Relaxed surfaces of AgAuF4 (Cmc21)

Miller indices refer to the conventional cell with roughly a = 5.7 Å, b = 11.8 Å, c = 5.4 Å. A slab's termination, or an adsorbate's site, needn't be the most stable one. Unless it was free, the lattice is the bulk crystal's, which may come from another functional.

A (010) slab (4 Ag, 4 Au and 16 F atoms), relaxed in r2SCAN+rVV10:
24
Lattice="5.3782 0 0 0 5.6529 0 0 0 24.9979" pbc="T T F"
F 0.288 2.886 7.314
F 0.258 5.593 7.318
Au 4.578 4.227 8.173
Ag 1.718 1.401 8.389
F 3.507 2.835 9.047
F 3.479 5.593 9.051
F 0.791 2.841 10.183
F 0.786 5.608 10.181
Ag 4.444 1.398 11.007
Au 1.809 4.227 11.098
F 2.817 2.833 12.014
F 2.812 5.624 12.015
F 0.127 2.833 12.964
F 0.123 5.624 12.965
Au 4.498 4.227 13.881
Ag 1.755 1.399 13.97
F 3.48 2.842 14.796
F 3.475 5.608 14.798
F 0.819 2.837 15.932
F 0.791 5.593 15.928
Ag 4.407 1.402 16.589
Au 1.889 4.228 16.806
F 2.978 2.887 17.664
F 2.947 5.594 17.661

A (010) slab (6 Ag, 6 Au and 24 F atoms), relaxed in r2SCAN+rVV10 with the first 16 atoms held:
36
Lattice="5.3782 0 0 0 5.6529 0 0 0 30.8338" pbc="T T F"
F 2.86 1.376 11.962
F 2.86 4.277 11.962
F 0.171 1.376 13.036
F 0.171 4.277 13.036
Ag 1.92 2.826 13.785
Au 4.505 0 13.956
F 3.455 1.359 14.863
F 3.455 4.294 14.863
F 0.765 1.467 15.97
F 0.765 4.186 15.97
Au 1.816 2.826 16.878
Ag 4.609 0 17.049
F 2.86 1.451 17.798
F 2.86 4.202 17.798
F 0.171 1.451 18.872
F 0.171 4.202 18.872
F 0.38 1.476 7.222
F 0.375 4.183 7.221
Au 4.681 2.828 8.076
Ag 1.808 0.001 8.312
F 3.593 1.451 8.951
F 3.591 4.202 8.952
F 0.9 1.444 10.092
F 0.9 4.209 10.092
Ag 4.511 0 10.872
Au 1.919 2.827 11.014
Au 4.608 0 19.82
Ag 1.822 2.826 19.962
F 3.589 1.382 20.741
F 3.589 4.271 20.742
F 0.901 1.376 21.882
F 0.904 4.278 21.882
Ag 4.497 2.828 22.522
Au 1.991 0.002 22.757
F 3.064 1.356 23.613
F 3.068 4.302 23.612

A (010) slab (6 Ag, 6 Au and 24 F atoms), relaxed in r2SCAN+rVV10 with the first 16 atoms held:
36
Lattice="5.3782 0 0 0 5.6529 0 0 0 30.8007" pbc="T T F"
F 3.455 1.467 11.929
F 3.455 4.186 11.929
F 0.765 1.359 13.036
F 0.765 4.294 13.036
Au 1.816 0 13.944
Ag 4.609 2.826 14.115
F 2.86 1.376 14.863
F 2.86 4.277 14.863
F 0.171 1.376 15.937
F 0.171 4.277 15.937
Ag 1.92 2.826 16.686
Au 4.505 0 16.857
F 3.455 1.359 17.765
F 3.455 4.294 17.765
F 0.765 1.467 18.872
F 0.765 4.186 18.872
F 0.693 1.474 7.244
F 0.693 4.179 7.244
Au 1.785 2.826 8.077
Ag 4.688 0 8.372
F 2.894 1.452 8.929
F 2.894 4.201 8.929
F 0.216 1.459 10.16
F 0.216 4.194 10.16
Ag 1.976 0 10.811
Au 4.525 2.826 11.051
Au 1.836 2.826 19.75
Ag 4.666 0 19.99
F 2.906 1.459 20.641
F 2.906 4.194 20.641
F 0.205 1.452 21.872
F 0.205 4.201 21.872
Ag 1.999 0 22.428
Au 4.474 2.826 22.724
F 3.382 1.474 23.557
F 3.382 4.179 23.557
